Relaxed structures: amorphous Zr57Ir26Ta17

A learned potential made each cell by melting and quenching, and DFT then relaxed it at 0 K.

A cell of the glass, with its volume free (Ir25Ta17Zr56), relaxed in r2SCAN:
98
Lattice="12.5315 0 0 0 12.5315 0 0 0 12.5315" pbc="T T T"
Zr 2.272 11.192 0.128
Zr 3.87 1.924 0.167
Ir 0.576 4.218 0.346
Ir 3.463 4.755 0.374
Ir 11.424 10.493 0.5
Zr 0.331 1.4 0.593
Zr 10.534 3.437 0.582
Zr 6.188 6.592 0.766
Zr 11.09 6.517 0.919
Zr 5.514 11.951 0.914
Zr 7.314 1.9 1.135
Zr 0.787 8.829 1.331
Zr 3.735 8.171 1.362
Zr 8.668 11.378 1.714
Ir 2.309 0.434 2.137
Ir 8.441 7.336 2.11
Ta 6.592 9.339 2.145
Ta 2.086 3.11 2.271
Zr 8.406 4.599 2.369
Zr 1.784 6.045 2.414
Ta 4.868 4.424 2.457
Zr 10.304 9.187 2.565
Zr 9.972 1.384 2.975
Zr 3.751 10.946 3.038
Zr 12.361 11.523 3.041
Zr 4.669 1.628 3.195
Zr 11.989 4.336 3.301
Ir 0.054 1.675 3.532
Ir 12.284 7.626 3.572
Zr 6.613 12.008 3.745
Ir 3.952 6.513 3.774
Ir 6.855 2.882 3.867
Ir 5.082 8.967 4.122
Zr 6.684 6.672 4.232
Zr 10.019 6.461 4.274
Zr 2.02 8.94 4.317
Ir 9.716 11.407 4.39
Ta 2.887 4.092 4.543
Zr 8.101 9.335 4.829
Zr 2.139 0.644 4.895
Ir 10.435 3.09 5.148
Zr 8.392 1.241 5.541
Ta 5.435 4.332 5.548
Zr 1.011 6.242 5.685
Zr 11.422 9.18 5.675
Zr 11.341 0.224 6.02
Zr 0.37 3.034 5.994
Zr 8.243 4.351 6
Zr 4.052 10.675 6.185
Zr 3.908 7.018 6.308
Ir 1.128 11.119 6.316
Zr 5.268 1.47 6.36
Ir 6.881 11.701 6.393
Ir 9.211 7.467 6.576
Ir 6.11 9.063 6.694
Zr 11.011 5.501 7.209
Ta 1.722 8.839 7.347
Ir 2.939 0.715 7.377
Zr 3.005 3.755 7.38
Zr 6.79 6.643 7.495
Zr 9.08 10.721 7.5
Ta 10.302 2.815 7.992
Ir 12.022 7.824 8.037
Ta 6.343 3.65 8.298
Zr 11.96 10.597 8.355
Ta 0.589 1.193 8.463
Zr 7.761 1.18 8.485
Ir 0.365 3.903 8.479
Zr 5.54 11.562 8.729
Ir 4.57 5.405 8.788
Zr 4.392 8.51 8.767
Ta 8.676 4.932 9.029
Zr 1.658 6.413 8.992
Ta 10.403 0.38 9.228
Zr 2.422 11.219 9.158
Zr 7.282 9.296 9.311
Zr 4.283 1.743 9.439
Zr 9.666 7.707 9.363
Zr 11.346 5.043 10.465
Ta 6.859 6.84 10.46
Ir 9.979 10.465 10.471
Ir 11.856 2.263 10.666
Zr 2.035 3.725 10.665
Ir 1.96 0.965 10.77
Zr 8.886 2.741 10.795
Zr 12.102 8.624 10.943
Ta 2.472 8.83 10.941
Ta 12.443 11.837 10.896
Zr 7.748 11.823 10.98
Ir 4.286 11.865 11.046
Ta 4.031 6.546 11.091
Ir 6.288 1.568 11.175
Zr 5.901 4.127 11.371
Zr 5.423 9.378 11.65
Ta 8.71 5.595 11.958
Ta 1.366 6.553 12.005
Zr 8.673 8.736 12.203
Zr 10.138 0.401 12.384

A cell of the glass, with its volume free (Ir27Ta17Zr58), relaxed in r2SCAN:
102
Lattice="12.7132 0 0 0 12.7132 0 0 0 12.7132" pbc="T T T"
Zr 9.312 1.24 0.009
Ta 7.052 6.696 0.208
Zr 2.934 2.695 0.356
Zr 10.476 6.031 0.405
Ir 10.825 3.441 0.669
Zr 2.603 10.359 0.742
Zr 7.206 11.634 0.947
Zr 7.924 3.871 1
Ir 1.647 0.152 1.231
Zr 2.878 5.676 1.182
Ir 11.989 9.239 1.152
Ir 0.273 6.234 1.437
Zr 8.791 8.64 1.519
Zr 4.44 0.195 1.582
Ir 5.262 3.122 1.626
Zr 10.305 11.376 1.613
Ir 7.277 1.339 1.928
Zr 5.532 9.182 2.035
Ir 11.786 0.856 2.241
Zr 0.474 3.551 2.308
Ta 5.952 5.731 2.518
Ta 1.64 8.21 2.519
Ir 8.544 6.031 2.65
Zr 9.923 2.722 3.125
Zr 0.267 11.019 3.057
Ir 3.98 7.177 3.194
Zr 11.239 7.711 3.253
Ir 11.151 5.09 3.392
Ir 7.885 10.104 3.492
Zr 2.016 1.087 3.739
Zr 3.749 4.013 3.695
Zr 3.071 10.451 3.799
Zr 8.76 0.065 3.976
Ir 4.642 1.335 4.138
Zr 6.004 11.761 4.068
Zr 6.872 2.882 4.261
Zr 0.98 5.964 4.387
Zr 8.117 7.694 4.703
Zr 10.422 10.112 4.755
Zr 11.739 0.693 4.885
Ir 1.688 3.283 5.129
Ta 9.047 4.864 5.195
Zr 5.221 8.989 5.207
Ta 0.437 8.835 5.342
Ir 2.794 7.731 5.478
Ir 1.425 11.781 5.54
Zr 11.942 3.759 5.741
Zr 5.774 5.688 5.67
Ta 9.353 2.167 6.006
Ta 3.844 12.396 5.999
Zr 10.969 6.914 6.291
Ta 7.884 10.44 6.323
Zr 4.565 2.671 6.618
Zr 6.888 0.566 6.834
Ir 9.594 12.336 6.809
Ta 12.137 11.13 6.927
Zr 2.792 4.901 6.972
Zr 1.608 1.461 7.156
Ta 7.393 3.589 7.244
Ir 9.982 9.23 7.244
Ir 5.49 10.941 7.327
Ir 6.468 8.176 7.395
Zr 2.432 9.912 7.453
Zr 0.839 6.772 7.615
Ta 4.084 7.419 7.627
Zr 8.293 6.399 7.833
Zr 11.492 1.47 8.12
Zr 10.156 4.197 8.083
Ta 0.384 3.947 8.764
Zr 5.375 4.852 8.784
Zr 4.24 0.061 8.908
Zr 12.427 9.091 8.947
Ir 6.115 2.17 9.209
Zr 0.832 11.993 9.247
Zr 8.221 9.121 9.278
Zr 10.349 11.331 9.27
Zr 8.76 1.528 9.443
Zr 4.847 9.657 9.61
Zr 3.371 2.984 9.84
Zr 11.1 6.36 9.847
Ta 2.587 7.606 9.814
Ir 0.96 1.939 10.188
Zr 5.912 6.96 10.187
Zr 6.947 11.891 10.175
Zr 8.074 4.482 10.55
Ir 2.335 10.19 10.664
Ir 11.258 0.479 10.845
Ta 10.942 3.288 10.798
Ir 3.236 5.386 11.082
Ir 8.757 7.15 11.097
Zr 2.808 0.111 11.55
Zr 10.45 9.07 11.589
Ir 9.076 11.344 11.744
Zr 5.931 1.622 11.831
Zr 0.693 4.652 11.754
Ta 6.789 9.313 11.925
Zr 0.797 7.894 12.02
Ir 4.917 11.133 11.974
Ta 5.392 4.642 12.224
Zr 12.629 11.208 12.169
Zr 4.156 8.004 12.324
Ta 12.706 1.664 12.605

A cell of the glass, with its volume free (Ir25Ta17Zr56), relaxed in r2SCAN:
98
Lattice="12.5475 0 0 0 12.5475 0 0 0 12.5475" pbc="T T T"
Ir 6.763 5.314 0.026
Zr 4.221 6.506 0.016
Zr 9.477 3.924 0.509
Zr 10.527 6.945 0.507
Ir 4.035 1.488 0.632
Zr 0.013 11.777 0.635
Zr 2.565 4.207 1.074
Ta 12.258 4.591 1.141
Zr 6.585 2.407 1.197
Zr 3.152 9.107 1.434
Zr 10.306 10.009 1.48
Zr 1.325 1.571 1.617
Zr 5.279 11.822 1.594
Zr 6.296 8.139 1.942
Zr 8.951 0.325 2.072
Ta 5.148 4.781 2.191
Ta 8.034 5.751 2.184
Ir 0.631 9.582 2.263
Zr 1.185 6.832 2.372
Ir 9.11 8.052 2.584
Ir 7.374 10.629 2.559
Zr 2.449 11.8 2.749
Zr 11.214 2.338 2.951
Ir 4.082 7.124 3.03
Zr 3.801 2.042 3.294
Zr 10.744 5.544 3.433
Ta 11.658 11.807 3.416
Zr 8.399 3.192 3.74
Zr 0.92 3.86 3.807
Zr 4.775 9.949 4.104
Ir 6.33 5.867 4.192
Zr 11.586 8.684 4.204
Zr 6.6 0.355 4.434
Ir 5.856 3.203 4.418
Zr 9.076 10.647 4.441
Ta 2.36 8.115 4.833
Ta 9.932 0.923 4.94
Zr 3.437 5.122 4.891
Zr 8.097 7.663 4.935
Zr 0.671 1.045 5.014
Ta 1.389 10.676 5.09
Ta 0.587 6.051 5.418
Ta 3.773 12.124 5.496
Ir 8.713 4.99 5.774
Ta 5.082 7.583 5.782
Ta 11.089 3.543 5.86
Zr 11.401 11.212 6.326
Zr 4.372 2.309 6.364
Zr 10.585 6.627 6.513
Zr 6.699 9.978 6.545
Zr 7.865 2.328 6.664
Ir 8.409 12.211 6.727
Zr 6.188 4.934 6.844
Zr 1.544 3.599 6.948
Ir 9.759 9.041 6.961
Zr 0.442 8.717 7.078
Ta 3.579 9.739 7.183
Zr 1.63 12.355 7.525
Zr 2.736 6.665 7.608
Zr 5.518 12.432 7.733
Zr 10.959 1.093 7.906
Ir 12.415 5.563 8.111
Zr 7.873 7.44 8.208
Ir 3.827 4.304 8.281
Ir 5.189 7.853 8.385
Zr 9.589 4.484 8.525
Ir 6.051 2.641 8.836
Zr 8.912 10.468 8.956
Ir 11.646 10.99 9.068
Zr 8.055 0.766 9.265
Ta 12.442 3.24 9.275
Zr 3.267 1.878 9.368
Ir 3.411 11.647 9.404
Zr 10.847 7.767 9.514
Ta 1.384 9.968 9.49
Ir 0.941 7.441 9.702
Zr 5.762 10.176 9.691
Zr 5.708 5.728 9.815
Ir 10.11 2.418 10.194
Ta 2.252 4.967 10.272
Zr 0.658 0.394 10.366
Zr 3.438 8.363 10.55
Ir 8.955 5.811 10.662
Ta 7.598 3.418 10.759
Ta 11.726 5.248 10.973
Zr 5.726 0.619 11.088
Zr 10.325 12.184 11.127
Ir 1.681 2.732 11.389
Ir 9.994 9.502 11.413
Zr 4.726 3.59 11.487
Zr 7.569 7.842 11.483
Zr 3.013 11.587 11.969
Ir 8.294 1.162 12.103
Zr 0.36 8.874 12.097
Ir 1.349 6.421 12.24
Zr 11.698 2.168 12.292
Ir 5.297 9.696 12.323
Zr 7.746 10.918 12.287

A cell of the glass, with its volume free (Ir27Ta17Zr58), relaxed in r2SCAN:
102
Lattice="12.7137 0 0 0 12.7137 0 0 0 12.7137" pbc="T T T"
Zr 1.211 9.387 0.147
Zr 6.025 8.283 0.216
Ta 6.579 11.331 0.331
Ta 0.818 4.167 0.509
Zr 2.342 12.076 0.597
Zr 9.956 3.929 0.737
Zr 4.038 4.176 0.74
Ir 9.34 7.374 0.691
Ir 4.314 10.225 0.754
Zr 9.72 11.895 0.833
Zr 4.835 1.1 1.19
Zr 12.408 1.512 1.323
Ta 11.885 6.562 1.27
Zr 6.794 5.977 1.903
Ir 4.299 6.701 2.05
Zr 12.615 11.151 2.228
Zr 7.123 2.863 2.403
Zr 8.265 9.436 2.373
Ir 7.611 12.533 2.432
Ir 0.783 8.2 2.508
Ta 9.827 1.653 2.557
Ta 1.757 5.673 2.566
Zr 2.29 2.508 2.734
Ir 10.913 9.05 2.659
Ta 2.719 9.789 2.788
Ta 12.132 4.152 2.945
Zr 9.484 6.558 3.182
Zr 5.218 11.603 3.201
Zr 5.468 8.523 3.574
Ir 5.03 1.829 3.827
Zr 4.339 4.569 3.827
Zr 10.141 11.827 3.958
Zr 2.28 12.513 3.978
Ta 9.728 3.713 4.302
Zr 12.153 6.777 4.485
Zr 12.596 1.786 4.809
Zr 7.223 4.905 4.759
Zr 2.795 7.485 4.842
Zr 7.653 1.152 4.924
Ir 7.563 7.745 5.059
Ta 10.083 9.083 5.12
Zr 0.498 9.76 5.129
Zr 7.391 10.598 5.093
Zr 1.589 4.408 5.227
Ta 3.458 10.385 5.439
Ir 10.128 1.481 5.643
Ir 5.143 6.361 5.583
Ir 2.867 2.113 5.673
Ir 12.095 12.044 5.806
Ta 9.536 6.232 6
Zr 4.911 0.076 6.125
Zr 5.444 3.106 6.407
Ta 11.555 4.289 6.417
Ir 1.144 6.601 6.692
Zr 5.407 8.836 6.869
Zr 9.393 11.818 6.961
Zr 1.714 12.502 7.015
Zr 8.702 3.202 7.254
Zr 11.503 7.834 7.422
Zr 8.502 8.902 7.687
Ir 6.8 11.218 7.677
Zr 3.6 5.537 7.759
Zr 6.803 6.051 7.772
Zr 2.268 8.874 7.78
Zr 1.165 2.915 7.872
Zr 11.352 1.182 8.255
Zr 12.048 10.79 8.321
Ta 3.791 1.645 8.365
Ta 4.057 11.419 8.528
Ir 9.349 6.149 8.585
Zr 6.712 0.99 8.756
Ir 10.958 3.943 8.848
Ir 5.586 3.834 8.936
Zr 0.395 5.591 9.022
Ir 5.522 8 9.371
Ir 10.351 9.166 9.739
Ir 9.197 1.678 9.773
Ir 1.728 10.867 9.881
Zr 1.66 0.731 9.97
Ir 2.793 6.972 9.973
Ta 6.536 10.36 10.067
Zr 9.321 11.668 10.124
Zr 8.123 4.046 10.163
Zr 0.312 8.573 10.176
Zr 8.013 7.601 10.441
Zr 2.537 4.182 10.585
Zr 5.281 5.79 10.838
Zr 12.098 2.927 10.929
Zr 3.707 9.425 10.882
Ta 4.92 2.498 10.998
Zr 4.685 12.468 11.041
Zr 10.636 6.107 11.074
Zr 12.206 11.94 11.534
Ir 0.41 6.284 11.658
Zr 7.639 1.182 12.037
Ir 8.274 9.77 12.049
Ir 10.402 1.29 12.221
Ir 7.838 5.664 12.194
Zr 10.892 9.259 12.425
Ta 2.37 2.004 12.475
Ir 6.573 3.506 12.655
Zr 2.759 6.916 12.655

A cell of the glass, with its volume free (Ir25Ta17Zr56), relaxed in r2SCAN:
98
Lattice="12.5264 0 0 0 12.5264 0 0 0 12.5264" pbc="T T T"
Zr 5.82 6.131 0.066
Zr 1.107 3.731 0.228
Zr 10.701 8.024 0.212
Ir 10.944 0.208 0.54
Zr 4.745 9.231 0.792
Zr 3.934 12.497 0.752
Ir 0.116 6.277 0.905
Zr 2.83 6.176 1.225
Zr 1.089 8.778 1.258
Zr 7.861 9.202 1.427
Ta 8.595 11.958 1.748
Ir 10.854 10.181 1.752
Zr 9.219 2.2 1.949
Zr 10.831 4.684 1.934
Zr 0.933 11.877 1.853
Zr 4.091 3.493 1.962
Ir 2.094 1.807 2.058
Ta 12.091 2.001 2.144
Ta 6.863 3.743 2.229
Zr 8.326 6.384 2.193
Ir 6.222 1.043 2.56
Ir 3.056 10.506 2.675
Ta 6.057 10.999 3.004
Zr 11.035 7.88 3.289
Zr 3.751 8.13 3.445
Zr 0.797 4.272 3.468
Ta 5.86 5.936 3.537
Ir 1.22 7.063 3.456
Zr 10.924 12.195 3.694
Zr 3.837 0.432 3.773
Ir 6.397 8.516 3.872
Zr 8.791 10.267 4.193
Ta 8.274 1.031 4.258
Zr 0.95 9.789 4.4
Zr 8.309 4.265 4.587
Ir 2.918 2.835 4.66
Ir 10.533 5.552 4.671
Zr 0.941 0.896 4.773
Zr 5.563 2.931 4.918
Zr 3.066 5.437 4.975
Zr 10.951 2.71 5.093
Zr 8.28 7.227 5.33
Zr 4.133 10.339 5.523
Zr 6.316 0.049 5.892
Zr 0.105 6.458 5.902
Ir 2.519 7.999 5.908
Ir 11.902 11.174 6.052
Zr 5.25 7.2 6.285
Zr 10.388 9 6.468
Ta 8.099 2.259 6.802
Ta 1.171 3.534 6.804
Zr 7.033 9.856 6.844
Zr 9.678 12.269 6.803
Zr 3.317 1.024 6.925
Ir 1.962 11.278 6.863
Ta 4.111 3.941 7.374
Zr 6.835 4.778 7.354
Zr 9.983 5.182 7.493
Zr 0.781 8.919 7.61
Zr 0.294 0.862 7.848
Ir 10.558 2.381 7.754
Ir 4.936 11.532 7.946
Ir 5.708 1.966 8.023
Ir 7.607 7.568 8.01
Zr 2.332 6.166 8.256
Zr 4.067 8.985 8.329
Ir 12.134 6.342 8.61
Ir 8.892 10.288 8.785
Ta 11.541 10.698 8.991
Ta 5.015 6.262 9.317
Ta 12.172 3.642 9.441
Zr 9.987 7.963 9.434
Zr 7.277 12.327 9.38
Zr 2.42 3.105 9.492
Zr 2.04 11.163 9.594
Zr 8.762 3.01 9.699
Zr 10.657 0.536 9.996
Ta 7.736 5.866 9.964
Zr 4.369 0.697 10.168
Zr 5.618 3.636 10.209
Zr 6.67 8.868 10.402
Zr 0.375 8.487 10.518
Ir 4.648 10.71 10.8
Ta 1.037 5.817 10.972
Zr 10.595 5.454 11.068
Zr 3.302 8.073 11.077
Ir 3.481 5.163 11.379
Zr 9.221 10.623 11.481
Zr 1.016 1.026 11.554
Ir 8.658 0.956 11.733
Ta 12.136 10.785 11.851
Ir 3.538 2.401 11.982
Ta 10.913 2.693 12.033
Ir 8.256 7.338 12.03
Ir 2.167 10.58 12.194
Zr 8.226 4.213 12.332
Zr 6.355 1.838 12.52
Ta 6.519 11.428 12.451

A cell of the glass, with its volume free (Ir27Ta17Zr58), relaxed in r2SCAN:
102
Lattice="12.6836 0 0 0 12.6836 0 0 0 12.6836" pbc="T T T"
Ta 11.83 3.642 0.096
Ir 0.468 1.237 0.191
Zr 2.9 8.953 0.207
Zr 8.391 11.044 0.312
Zr 6.142 0.619 0.522
Ir 5.826 5.028 0.48
Zr 9.829 1.471 0.582
Zr 6.035 8.679 0.833
Ir 10.863 9.649 1.061
Zr 0.792 11.361 1.276
Ta 4.438 2.928 1.389
Zr 3.587 6.253 1.509
Zr 7.88 6.284 1.551
Zr 7.445 3.069 1.953
Ir 10.173 4.357 2.012
Zr 0.808 8.324 2.054
Ir 2.643 1.118 2.212
Zr 3.643 11.295 2.186
Ir 6.29 11.07 2.303
Zr 0.291 5.451 2.369
Zr 10.573 12.093 2.6
Ir 8.113 0.474 2.685
Zr 0.085 2.454 2.676
Ir 2.566 4.131 2.731
Zr 10.469 7.119 2.845
Ir 4.043 8.657 2.916
Zr 8.314 9.48 3.077
Zr 5.476 1.055 3.552
Zr 5.298 4.556 3.685
Ta 6.247 7.424 3.838
Zr 11.55 9.794 3.816
Zr 9.883 2.223 3.918
Ta 8.333 5.061 4.099
Zr 0.655 12.498 4.052
Zr 2.965 6.63 4.356
Zr 2.815 2.317 4.639
Ta 11.098 4.742 4.821
Ta 12.645 7.183 4.824
Zr 5.273 10.587 4.809
Zr 2.121 9.736 4.936
Ir 3.188 12.263 4.851
Ta 7.327 2.7 5.18
Zr 8.007 12.367 5.297
Ir 9.531 10.143 5.517
Ta 12.524 2.067 5.673
Zr 1.183 4.649 5.717
Zr 9.444 7.247 5.804
Ir 4.59 8.183 5.825
Ir 5.03 3.095 6.15
Ta 11.17 12.244 6.058
Zr 6.421 5.703 6.212
Zr 4.902 0.568 6.682
Ir 3.595 5.32 6.667
Zr 7.153 8.979 6.686
Ir 9.796 1.628 6.75
Zr 11.962 9.316 6.772
Zr 9.127 4.251 7.064
Ta 11.708 6.276 7.193
Zr 1.942 7.546 7.168
Zr 1.711 12.291 7.259
Ir 6.592 11.416 7.567
Zr 2.537 2.613 7.709
Ir 12.156 0.91 8.137
Zr 7.419 1.762 8.105
Zr 9.174 11.385 8.144
Zr 12.058 3.691 8.156
Zr 4.208 10.32 8.214
Ir 7.572 6.761 8.322
Ir 9.801 8.667 8.332
Zr 4.862 7.237 8.487
Ir 1.461 9.924 8.453
Zr 5.267 4.272 8.688
Zr 11.949 11.136 9.203
Zr 1.896 5.262 9.254
Ta 3.839 0.573 9.525
Zr 9.775 6.07 9.6
Zr 12.321 7.625 9.607
Ir 7.788 4.062 9.666
Zr 10.159 1.916 9.792
Zr 7.297 9.268 9.952
Ta 2.403 8.259 10.146
Zr 6.604 12.353 10.164
Zr 0.805 1.822 10.316
Ir 3.441 3.035 10.351
Ir 12.003 4.874 10.584
Ir 9.241 12.046 10.676
Ir 4.849 8.687 10.75
Ta 10.093 9.416 10.791
Zr 1.898 11.459 10.845
Zr 6.936 6.426 11.091
Zr 3.982 5.936 11.305
Ir 7.888 1.745 11.368
Ta 5.788 3.14 11.426
Ta 0.118 9.271 11.868
Zr 4.731 11.074 11.882
Zr 11.496 11.998 11.976
Zr 9.007 4.182 12.072
Ta 1.161 6.577 12.134
Ta 3.228 0.978 12.338
Zr 2.015 3.77 12.583
Zr 11.019 6.876 12.615
Ir 8.626 8.276 12.64
